Relaxed structures from a DFT study of an O vacancy near the interface of amorphous Al2O3 on β-Ga2O3(-201)

They can include metastable forms and reference structures, such as a clean host or a free molecule. Learned potentials proposed many of the starting structures, and made any amorphous part.

A periodic cell (Al48Ga60O161, charge -1, net moment 1 μB), relaxed in r2SCAN:
269
Lattice="10.5862 0 0 0.3246 10.5813 0 0 0 25.3893" pbc="T T T"
Al 0.456 9.938 0.034
Ga 5.957 8.705 0.121
Ga 3.655 6.674 0.204
Ga 9.861 2.255 0.34
Ga 7.817 0.158 0.415
Ga 1.673 4.234 0.463
O 3.365 4.873 0.831
O 5.431 6.942 0.764
O 7.6 9.088 1.021
O 0.958 2.667 1.08
O 0.376 5.508 1.059
O 8.368 6.122 1.118
O 4.758 9.968 1.089
O 9.58 0.477 1.171
O 3.874 1.923 1.238
O 6.141 4.075 1.205
O 2.581 7.715 1.242
O 6.643 1.47 1.256
O 8.729 3.399 1.34
O 10.48 8.498 1.304
O 1.841 10.434 1.31
Ga 6.532 5.915 1.924
Ga 4.3 3.741 2.079
Ga 2.053 1.59 2.235
Ga 8.698 8.061 2.195
Ga 3.207 9.255 2.19
Ga 1.05 7.194 2.268
Ga 5.048 0.789 2.43
Ga 7.251 2.901 2.513
Ga 9.371 4.951 2.466
Ga 10.836 10.119 2.635
O 2.728 3.212 3.139
O 7.11 7.364 3.109
O 9.874 6.718 3.241
O 3.31 0.383 3.295
O 5.48 2.559 3.343
O 7.633 4.652 3.349
O 2.087 6.04 3.397
O 4.267 8.136 3.382
O 1.482 8.839 3.395
O 0.619 1.079 3.485
O 10.507 3.921 3.534
O 9.251 9.459 3.45
O 6.447 10.244 3.489
O 8.325 1.761 3.583
Ga 3.971 6.269 3.799
Ga 5.946 8.512 4.005
Ga 1.648 4.391 4.063
Ga 7.776 0.099 4.168
Ga 10.007 2.265 4.167
Ga 9.752 6.878 5.13
Ga 3.193 0.517 5.164
Ga 5.383 2.633 5.224
Ga 7.573 4.76 5.222
Ga 1.395 8.935 5.245
O 4.907 0.936 5.705
O 7.092 3.064 5.737
O 9.283 5.191 5.71
O 0.85 7.265 5.726
O 3.076 9.424 5.739
O 4.225 3.825 5.945
O 1.491 4.475 5.925
O 6.418 5.954 5.938
O 3.673 6.586 5.864
O 8.607 8.053 5.94
O 5.867 8.698 5.886
O 7.689 0.255 6.001
O 2.061 1.711 5.963
O 9.873 2.384 6.005
O 10.801 10.155 5.974
Ga 4.843 5.388 6.929
Ga 1.931 6.225 6.925
Ga 4.103 8.314 6.909
Ga 0.51 1.121 6.989
Ga 8.112 2.02 7.028
Ga 2.679 3.245 6.98
Ga 10.3 4.141 6.997
Ga 7.057 7.482 6.959
Ga 9.243 9.578 6.985
Ga 6.255 10.466 6.983
O 9.323 0.768 8.008
O 6.545 1.439 8.008
O 0.923 2.891 7.999
O 8.735 3.57 8.018
O 3.106 5 7.99
O 0.368 5.657 7.999
O 5.297 7.117 7.977
O 2.536 7.767 7.955
O 7.467 9.221 7.991
O 4.716 9.867 7.973
O 1.545 0.056 8.226
O 3.725 2.176 8.211
O 5.891 4.319 8.204
O 8.095 6.419 8.214
O 10.274 8.518 8.226
Ga 3.25 0.486 8.763
Ga 5.403 2.646 8.792
Ga 7.574 4.76 8.806
Ga 9.793 6.836 8.794
Ga 1.393 8.946 8.773
Ga 5.175 7.25 9.837
Ga 9.202 0.904 9.863
Ga 0.794 3.039 9.855
Ga 2.981 5.149 9.851
Ga 7.354 9.356 9.852
O 0.31 1.356 10.426
O 2.493 3.467 10.421
O 4.671 5.587 10.446
O 6.863 7.681 10.438
O 9.041 9.805 10.432
O 3.126 0.634 10.632
O 8.044 2.107 10.641
O 10.22 4.235 10.639
O 4.01 8.435 10.623
O 1.26 9.086 10.641
O 6.192 10.567 10.616
O 5.297 2.773 10.662
O 7.471 4.892 10.681
O 1.83 6.334 10.671
O 9.669 6.985 10.668
Ga 1.36 0.273 11.629
Ga 6.485 1.524 11.642
Ga 4.646 9.979 11.62
Ga 3.536 2.407 11.664
Ga 8.67 3.653 11.656
Ga 5.7 4.528 11.709
Ga 0.263 5.76 11.684
Ga 7.894 6.627 11.713
Ga 2.461 7.868 11.659
Ga 10.091 8.73 11.667
O 10.714 10.279 12.648
O 4.738 1.17 12.72
O 1.995 1.799 12.659
O 6.934 3.295 12.743
O 4.136 3.949 12.685
O 6.331 6.06 12.726
O 8.535 8.167 12.682
O 2.881 9.607 12.674
O 9.121 5.41 12.785
O 0.689 7.532 12.791
O 5.678 8.916 12.848
O 7.516 0.452 12.854
O 9.711 2.586 12.852
O 1.296 4.682 12.87
O 3.46 6.848 12.962
Ga 9.221 0.899 13.346
Ga 0.827 2.997 13.391
Ga 7.369 9.35 13.41
Ga 2.971 5.148 13.457
Ga 5.162 7.269 13.465
Al 2.796 9.734 14.437
Al 4.671 1.214 14.516
Al 6.886 3.381 14.531
Al 9.142 5.491 14.601
Al 0.566 7.642 14.595
O 6.297 1.764 15.015
O 4.451 10.159 14.957
O 8.54 3.872 15.099
O 0.189 5.976 15.128
O 1.3 0.243 15.16
O 9.087 0.988 15.193
O 0.742 2.917 15.228
O 5.668 4.528 15.219
O 2.168 8.238 15.163
O 2.883 5.051 15.273
O 8.018 6.675 15.328
O 5.335 7.375 15.32
O 7.266 9.492 15.259
O 3.531 2.309 15.366
O 9.993 8.755 15.402
Al 6.433 6.069 15.919
Al 1.863 1.717 16.012
Al 7.314 0.667 16.107
Al 4.065 3.9 16.099
Al 9.647 2.728 16.215
Al 5.566 9.056 16.165
Al 10.503 10.355 16.174
Al 1.362 5.158 16.444
Al 8.464 8.297 16.423
Al 2.347 8.311 16.963
O 5.655 0.128 17.077
O 0.11 1.374 17.132
O 7.98 2.237 17.099
O 10.481 4.176 17.19
O 8.732 10.195 17.232
O 6.753 8.083 17.341
O 3.953 9.051 17.268
O 2.647 4.173 17.439
O 6.924 5.25 17.401
O 1.514 6.784 17.352
O 1.041 9.452 17.463
O 2.609 1.038 17.555
O 5.093 3.514 17.673
O 9.314 7.194 17.707
Al 4.099 0.145 17.922
Al 6.973 3.407 18.096
Al 1.081 0.425 18.288
Al 8.205 5.951 18.362
Al 3.811 4.118 18.728
Al 0.331 7.431 18.686
Al 7.798 0.562 18.799
Al 10.219 4.113 18.92
O 8.465 4.264 18.99
Al 6.631 8.286 19.11
O 6.621 1.928 19.187
O 10.712 5.752 19.558
O 2.106 7.913 19.632
O 4.368 0.453 19.675
O 4.178 5.565 19.665
O 7.48 6.816 19.722
O 4.927 8.349 19.714
O 7.547 9.65 19.697
O 9.148 0.699 19.878
O 0.466 2.883 19.865
O 10.299 8.591 19.922
O 1.171 0.179 19.96
O 3.49 2.949 20.016
Al 3.613 7.182 20.112
Al 5.215 2.077 20.296
Al 1.939 3.075 20.828
Al 4.411 9.719 20.799
Al 10.526 1.282 20.899
Al 1.229 9.108 20.854
Al 9.052 9.619 20.857
O 5.82 3.73 20.991
Al 5.03 5.306 21.348
Al 0.328 5.829 21.306
Al 7.986 6.506 21.394
O 1.665 4.665 21.68
O 9.239 5.247 21.832
O 4.091 6.872 21.799
O 2.914 9.437 21.773
O 8.639 8.044 21.925
O 10.597 10.248 21.915
O 5.392 1.491 21.996
O 1.571 1.832 21.964
O 0.902 7.335 22
O 6.409 6.249 22.08
O 5.549 9.327 22.081
O 9.49 2.215 22.227
O 8.142 10.563 22.305
Al 6.162 0.08 22.746
Al 5.614 3.151 22.789
O 4.291 4.422 22.781
Al 5.483 7.655 22.827
Al 8.891 3.741 22.89
Al 9.258 0.649 23.213
Al 2.646 4.761 23.183
O 7.202 3.725 23.515
Al 3.1 9.427 23.564
Al 1.734 1.726 23.689
Al 0.976 7.382 23.734
Al 8.622 8.293 23.677
O 6.911 7.971 23.996
O 3.06 0.547 24.104
O 2.066 3.41 24.167
O 2.195 6.146 24.207
O 9.863 7.041 24.231
O 4.267 8.176 24.182
O 1.52 8.966 24.253
O 0.233 1.029 24.353
O 5.288 2.442 24.435
O 9.771 4.144 24.387
O 9.412 9.728 24.394
O 6.204 10.514 24.499
O 8.255 1.662 24.657
Al 4.496 0.984 25.154
Al 6.847 2.893 25.181
Al 9.584 5.649 25.276

A periodic cell (Al48Ga60O161), relaxed in r2SCAN:
269
Lattice="10.5862 0 0 0.3246 10.5813 0 0 0 25.3893" pbc="T T T"
Al 0.455 9.94 0.031
Ga 5.957 8.701 0.119
Ga 3.652 6.677 0.202
Ga 9.861 2.26 0.339
Ga 7.818 0.154 0.416
Ga 1.669 4.239 0.454
O 3.361 4.874 0.846
O 5.428 6.942 0.779
O 7.595 9.089 1.034
O 0.958 2.674 1.089
O 0.369 5.508 1.071
O 8.367 6.125 1.13
O 4.756 9.966 1.097
O 9.579 0.477 1.178
O 3.871 1.918 1.238
O 6.143 4.07 1.208
O 6.64 1.465 1.268
O 2.581 7.713 1.252
O 10.476 8.496 1.315
O 1.841 10.434 1.317
O 8.748 3.399 1.37
Ga 6.538 5.916 1.924
Ga 4.298 3.719 2.059
Ga 2.049 1.591 2.236
Ga 8.697 8.061 2.198
Ga 3.207 9.257 2.189
Ga 1.048 7.194 2.27
Ga 5.052 0.784 2.426
Ga 7.252 2.902 2.51
Ga 9.378 4.948 2.47
Ga 10.834 10.12 2.634
O 2.734 3.209 3.148
O 7.111 7.365 3.122
O 3.309 0.389 3.3
O 5.479 2.561 3.344
O 9.87 6.717 3.252
O 7.632 4.654 3.354
O 2.084 6.045 3.407
O 4.262 8.145 3.392
O 1.476 8.842 3.403
O 0.616 1.079 3.493
O 9.25 9.46 3.46
O 6.444 10.246 3.501
O 8.321 1.765 3.595
O 10.51 3.926 3.552
Ga 3.967 6.28 3.804
Ga 5.943 8.514 4.003
Ga 1.655 4.392 4.062
Ga 7.774 0.102 4.165
Ga 10.005 2.268 4.163
Ga 9.752 6.879 5.134
Ga 3.192 0.519 5.163
Ga 5.379 2.638 5.22
Ga 7.568 4.763 5.221
Ga 1.393 8.938 5.248
O 4.903 0.943 5.707
O 7.087 3.069 5.739
O 9.276 5.195 5.714
O 0.846 7.27 5.732
O 3.071 9.43 5.745
O 4.224 3.828 5.949
O 1.491 4.476 5.927
O 6.417 5.956 5.944
O 3.67 6.593 5.876
O 8.607 8.053 5.944
O 5.868 8.701 5.887
O 7.688 0.256 6
O 2.061 1.712 5.966
O 9.872 2.385 6.003
O 10.799 10.157 5.979
Ga 4.84 5.391 6.931
Ga 1.93 6.228 6.927
Ga 4.1 8.317 6.911
Ga 0.507 1.124 6.989
Ga 8.11 2.022 7.023
Ga 2.677 3.248 6.982
Ga 10.299 4.143 6.991
Ga 7.054 7.486 6.961
Ga 9.24 9.581 6.985
Ga 6.254 10.469 6.977
O 9.319 0.772 8.005
O 6.543 1.443 8
O 0.919 2.894 7.996
O 8.731 3.574 8.009
O 3.103 5.002 7.991
O 0.363 5.659 7.993
O 5.296 7.122 7.978
O 2.532 7.772 7.958
O 7.464 9.226 7.989
O 4.715 9.872 7.968
O 1.544 0.059 8.22
O 3.725 2.176 8.205
O 5.892 4.319 8.2
O 8.096 6.42 8.209
O 10.273 8.52 8.22
Ga 3.248 0.488 8.758
Ga 5.401 2.648 8.786
Ga 7.573 4.763 8.799
Ga 9.791 6.839 8.789
Ga 1.389 8.95 8.77
Ga 5.174 7.253 9.838
Ga 9.201 0.906 9.862
Ga 0.793 3.041 9.855
Ga 2.98 5.15 9.853
Ga 7.352 9.359 9.852
O 0.31 1.355 10.409
O 2.493 3.466 10.406
O 4.673 5.586 10.432
O 6.865 7.682 10.423
O 9.041 9.805 10.416
O 3.125 0.634 10.62
O 8.04 2.111 10.624
O 10.217 4.238 10.623
O 4.008 8.439 10.612
O 1.258 9.088 10.631
O 6.189 10.571 10.602
O 5.297 2.772 10.65
O 7.472 4.892 10.668
O 1.828 6.338 10.658
O 9.67 6.987 10.656
Ga 1.357 0.276 11.623
Ga 6.484 1.526 11.637
Ga 4.645 9.982 11.618
Ga 3.535 2.408 11.657
Ga 8.668 3.656 11.65
Ga 5.699 4.529 11.703
Ga 0.261 5.763 11.679
Ga 7.893 6.63 11.706
Ga 2.458 7.87 11.655
Ga 10.089 8.732 11.661
O 1.99 1.805 12.639
O 10.709 10.284 12.629
O 4.736 1.171 12.707
O 6.932 3.296 12.73
O 4.131 3.954 12.666
O 6.327 6.065 12.705
O 8.531 8.172 12.664
O 2.879 9.609 12.663
O 7.52 0.449 12.833
O 9.714 2.582 12.831
O 9.12 5.413 12.769
O 0.687 7.534 12.78
O 5.683 8.913 12.829
O 1.299 4.679 12.85
O 3.462 6.846 12.945
Ga 9.22 0.901 13.344
Ga 0.824 3 13.387
Ga 7.368 9.352 13.409
Ga 2.969 5.15 13.452
Ga 5.161 7.272 13.46
Al 2.794 9.735 14.431
Al 4.669 1.212 14.51
Al 6.886 3.381 14.526
Al 9.14 5.494 14.592
Al 0.564 7.643 14.592
O 4.452 10.155 14.938
O 6.297 1.761 14.996
O 1.298 0.248 15.145
O 8.543 3.873 15.075
O 0.19 5.975 15.112
O 9.086 0.986 15.183
O 0.74 2.919 15.218
O 5.667 4.53 15.205
O 2.167 8.237 15.154
O 2.881 5.05 15.263
O 8.015 6.678 15.312
O 5.335 7.375 15.308
O 7.265 9.493 15.251
O 3.528 2.31 15.352
O 9.989 8.757 15.393
Al 6.433 6.071 15.914
Al 1.859 1.718 16.006
Al 7.309 0.673 16.107
Al 4.064 3.899 16.094
Al 9.643 2.732 16.209
Al 5.563 9.057 16.16
Al 10.501 10.356 16.169
Al 1.359 5.158 16.44
Al 8.461 8.296 16.42
Al 2.344 8.312 16.958
O 5.648 0.131 17.062
O 0.109 1.377 17.122
O 7.973 2.25 17.074
O 10.478 4.177 17.182
O 8.726 10.201 17.229
O 1.508 6.785 17.343
O 6.749 8.082 17.333
O 3.951 9.052 17.258
O 2.647 4.173 17.429
O 6.927 5.249 17.39
O 2.608 1.039 17.547
O 1.04 9.457 17.452
O 5.092 3.515 17.663
O 9.31 7.193 17.7
Al 4.097 0.146 17.917
Al 6.972 3.405 18.087
Al 1.079 0.428 18.283
Al 8.206 5.946 18.358
Al 3.809 4.114 18.721
Al 0.327 7.424 18.683
Al 7.791 0.547 18.806
Al 10.216 4.106 18.914
O 8.462 4.257 18.983
Al 6.625 8.275 19.106
O 6.62 1.921 19.175
O 10.706 5.747 19.554
O 2.102 7.907 19.627
O 4.368 0.446 19.671
O 4.174 5.559 19.664
O 7.477 6.808 19.718
O 4.922 8.341 19.713
O 7.541 9.639 19.699
O 9.139 0.691 19.884
O 0.461 2.876 19.86
O 10.296 8.585 19.92
O 1.164 0.176 19.955
O 3.489 2.943 20.008
Al 3.607 7.175 20.111
Al 5.214 2.07 20.29
Al 1.937 3.068 20.822
Al 1.227 9.105 20.847
Al 4.408 9.713 20.795
Al 10.522 1.277 20.897
Al 9.05 9.608 20.857
O 5.817 3.722 20.988
Al 5.027 5.3 21.344
Al 0.325 5.822 21.302
Al 7.983 6.498 21.39
O 1.661 4.658 21.676
O 9.237 5.24 21.836
O 4.085 6.865 21.802
O 2.909 9.431 21.77
O 8.636 8.035 21.924
O 10.595 10.242 21.917
O 5.391 1.483 21.993
O 1.568 1.828 21.961
O 0.9 7.324 22.001
O 6.406 6.243 22.079
O 5.538 9.321 22.088
O 9.486 2.209 22.233
O 8.139 10.549 22.316
Al 6.157 0.072 22.746
Al 5.608 3.144 22.781
O 4.288 4.416 22.78
Al 5.478 7.645 22.825
Al 8.887 3.737 22.891
Al 9.258 0.642 23.21
Al 2.642 4.757 23.177
O 7.196 3.717 23.515
Al 3.095 9.418 23.559
Al 1.731 1.723 23.684
Al 0.971 7.376 23.733
Al 8.618 8.293 23.672
O 6.908 7.965 24
O 3.053 0.538 24.105
O 2.063 3.408 24.168
O 2.186 6.134 24.218
O 9.858 7.04 24.236
O 4.261 8.165 24.19
O 1.516 8.959 24.259
O 0.23 1.028 24.359
O 5.277 2.435 24.433
O 9.76 4.136 24.401
O 9.408 9.726 24.403
O 6.201 10.509 24.505
O 8.25 1.665 24.671
Al 4.488 0.977 25.148
Al 6.836 2.885 25.169
Al 9.578 5.65 25.28

A periodic cell (Al48Ga60O161, charge +1, net moment 1 μB), relaxed in r2SCAN:
269
Lattice="10.5862 0 0 0.3246 10.5813 0 0 0 25.3893" pbc="T T T"
Al 0.464 9.94 0.021
Ga 5.968 8.692 0.115
Ga 3.658 6.676 0.202
Ga 9.871 2.257 0.326
Ga 7.831 0.142 0.41
Ga 1.678 4.239 0.45
O 5.43 6.931 0.805
O 3.368 4.876 0.895
O 7.599 9.085 1.046
O 0.956 2.68 1.099
O 0.38 5.505 1.08
O 8.398 6.114 1.097
O 4.769 9.943 1.105
O 9.588 0.475 1.181
O 3.86 1.87 1.204
O 6.109 4.094 1.232
O 6.644 1.463 1.275
O 8.712 3.396 1.337
O 2.594 7.698 1.279
O 10.479 8.498 1.318
O 1.843 10.433 1.317
Ga 6.632 5.92 1.824
Ga 4.296 3.59 1.928
Ga 2.033 1.582 2.239
Ga 8.707 8.078 2.21
Ga 3.201 9.272 2.17
Ga 1.031 7.199 2.256
Ga 5.065 0.748 2.424
Ga 7.25 2.895 2.524
Ga 9.389 4.939 2.466
Ga 10.836 10.117 2.632
O 2.763 3.213 3.122
O 7.106 7.339 3.1
O 9.864 6.716 3.245
O 3.312 0.39 3.293
O 5.461 2.571 3.325
O 7.626 4.661 3.338
O 2.054 6.036 3.427
O 4.276 8.177 3.41
O 1.48 8.837 3.411
O 0.619 1.075 3.499
O 10.519 3.91 3.538
O 9.256 9.46 3.47
O 6.461 10.232 3.504
O 8.327 1.763 3.592
Ga 3.754 6.506 4.029
Ga 5.981 8.502 4.019
Ga 1.663 4.354 4.068
Ga 7.784 0.105 4.178
Ga 10.005 2.261 4.174
Ga 9.743 6.89 5.138
Ga 3.182 0.527 5.165
Ga 5.358 2.657 5.215
Ga 7.551 4.78 5.218
Ga 1.366 8.967 5.263
O 4.895 0.957 5.692
O 7.072 3.08 5.719
O 9.264 5.202 5.697
O 0.842 7.282 5.729
O 3.061 9.433 5.741
O 4.206 3.87 5.924
O 1.482 4.491 5.924
O 6.38 5.974 5.922
O 3.628 6.637 5.922
O 8.589 8.067 5.933
O 5.854 8.709 5.891
O 7.677 0.27 6.004
O 2.049 1.731 5.953
O 9.861 2.399 6.005
O 10.776 10.183 5.977
Ga 0.495 1.145 7.001
Ga 8.095 2.038 7.026
Ga 2.664 3.266 6.983
Ga 10.28 4.151 6.992
Ga 4.836 5.397 6.969
Ga 1.882 6.25 6.979
Ga 7.038 7.5 6.965
Ga 4.079 8.367 6.969
Ga 9.222 9.597 6.999
Ga 6.247 10.491 6.98
O 9.308 0.788 8.009
O 6.529 1.46 7.993
O 0.91 2.911 7.996
O 8.714 3.589 8
O 3.092 5.026 7.993
O 0.331 5.671 7.995
O 5.275 7.135 7.982
O 2.508 7.797 7.973
O 7.451 9.238 7.99
O 4.705 9.907 7.971
O 1.54 0.07 8.209
O 3.722 2.195 8.188
O 5.89 4.323 8.196
O 8.08 6.425 8.194
O 10.264 8.526 8.21
Ga 3.232 0.519 8.772
Ga 5.393 2.656 8.8
Ga 7.566 4.772 8.814
Ga 9.765 6.857 8.802
Ga 1.366 8.977 8.79
Ga 9.194 0.918 9.873
Ga 0.787 3.051 9.865
Ga 2.978 5.157 9.871
Ga 5.172 7.261 9.859
Ga 7.347 9.371 9.863
O 0.31 1.359 10.402
O 2.494 3.468 10.398
O 4.676 5.587 10.426
O 6.869 7.686 10.415
O 9.042 9.81 10.41
O 5.857 0.003 10.6
O 3.119 0.648 10.625
O 8.032 2.126 10.622
O 10.209 4.252 10.62
O 4.001 8.452 10.609
O 1.25 9.102 10.641
O 5.291 2.781 10.655
O 7.468 4.902 10.672
O 1.821 6.351 10.654
O 9.663 6.998 10.661
Ga 1.351 0.289 11.638
Ga 6.48 1.537 11.646
Ga 4.641 9.993 11.625
Ga 3.53 2.418 11.67
Ga 8.665 3.666 11.659
Ga 5.697 4.538 11.716
Ga 0.257 5.773 11.686
Ga 7.889 6.64 11.719
Ga 2.453 7.88 11.663
Ga 10.082 8.745 11.674
O 1.984 1.817 12.641
O 10.703 10.296 12.633
O 4.734 1.178 12.711
O 6.929 3.305 12.734
O 4.125 3.966 12.666
O 6.321 6.077 12.705
O 8.525 8.183 12.666
O 2.877 9.619 12.666
O 7.52 0.455 12.83
O 9.714 2.589 12.828
O 1.3 4.686 12.845
O 9.118 5.42 12.771
O 0.685 7.541 12.782
O 5.682 8.918 12.825
O 3.463 6.852 12.941
Ga 9.216 0.912 13.354
Ga 0.821 3.011 13.396
Ga 7.364 9.362 13.416
Ga 2.965 5.16 13.461
Ga 5.157 7.282 13.469
Al 2.799 9.739 14.438
Al 4.673 1.216 14.518
Al 6.889 3.386 14.534
Al 9.143 5.496 14.599
Al 0.569 7.645 14.599
O 4.458 10.157 14.942
O 6.303 1.763 14.999
O 1.303 0.252 15.148
O 8.548 3.874 15.078
O 0.195 5.976 15.114
O 9.089 0.99 15.19
O 0.743 2.923 15.223
O 5.669 4.535 15.208
O 2.175 8.239 15.156
O 2.884 5.053 15.268
O 8.018 6.682 15.314
O 5.336 7.38 15.313
O 7.268 9.498 15.255
O 3.531 2.314 15.355
O 9.994 8.759 15.395
Al 6.437 6.076 15.92
Al 1.865 1.722 16.011
Al 7.313 0.676 16.113
Al 4.07 3.901 16.098
Al 9.647 2.733 16.214
Al 5.568 9.06 16.167
Al 10.506 10.357 16.173
Al 1.365 5.159 16.445
Al 8.468 8.297 16.422
Al 2.354 8.313 16.961
O 5.657 0.134 17.07
O 0.116 1.377 17.128
O 7.98 2.248 17.081
O 10.482 4.179 17.186
O 8.732 10.2 17.234
O 1.516 6.785 17.345
O 6.756 8.079 17.335
O 3.96 9.055 17.266
O 2.655 4.174 17.436
O 6.936 5.245 17.391
O 1.048 9.455 17.456
O 2.617 1.043 17.552
O 5.101 3.512 17.667
O 9.319 7.191 17.702
Al 4.106 0.15 17.924
Al 6.979 3.404 18.091
Al 1.09 0.426 18.282
Al 8.217 5.94 18.355
Al 3.82 4.111 18.724
Al 0.335 7.419 18.679
Al 7.798 0.545 18.808
Al 10.224 4.101 18.917
O 8.471 4.255 18.991
Al 6.637 8.269 19.106
O 6.63 1.92 19.185
O 10.72 5.741 19.556
O 2.118 7.903 19.631
O 4.38 0.443 19.682
O 4.189 5.551 19.676
O 7.488 6.802 19.717
O 4.937 8.331 19.724
O 7.55 9.633 19.705
O 9.147 0.681 19.89
O 0.47 2.871 19.867
O 10.311 8.576 19.924
O 1.176 0.174 19.956
O 3.507 2.941 20.017
Al 3.62 7.167 20.117
Al 5.228 2.066 20.299
Al 1.951 3.06 20.819
Al 1.244 9.102 20.839
Al 9.064 9.597 20.849
Al 4.42 9.704 20.795
Al 10.534 1.27 20.891
O 5.837 3.716 21.007
Al 5.042 5.293 21.349
Al 0.344 5.814 21.299
Al 7.998 6.485 21.383
O 1.677 4.648 21.685
O 9.257 5.232 21.844
O 4.096 6.856 21.814
O 2.921 9.422 21.771
O 8.651 8.021 21.923
O 10.613 10.233 21.921
O 5.411 1.482 22.011
O 1.583 1.824 21.965
O 0.925 7.311 22.005
O 6.424 6.235 22.083
O 5.54 9.314 22.105
O 9.5 2.197 22.237
O 8.155 10.527 22.323
Al 6.174 0.062 22.741
Al 5.635 3.147 22.79
O 4.314 4.417 22.802
Al 5.494 7.631 22.823
Al 8.913 3.729 22.884
Al 9.277 0.627 23.199
Al 2.663 4.748 23.176
O 7.227 3.719 23.534
Al 3.113 9.406 23.551
Al 1.75 1.714 23.681
Al 0.993 7.369 23.73
Al 8.633 8.286 23.664
O 6.924 7.949 24.012
O 3.073 0.525 24.099
O 2.098 3.397 24.184
O 2.2 6.115 24.243
O 9.882 7.035 24.235
O 4.277 8.15 24.208
O 1.539 8.947 24.271
O 0.249 1.022 24.364
O 9.8 4.112 24.402
O 9.422 9.716 24.409
O 5.308 2.439 24.454
O 6.223 10.498 24.507
O 8.264 1.647 24.669
Al 4.512 0.964 25.119
Al 6.884 2.87 25.169
Al 9.613 5.637 25.258
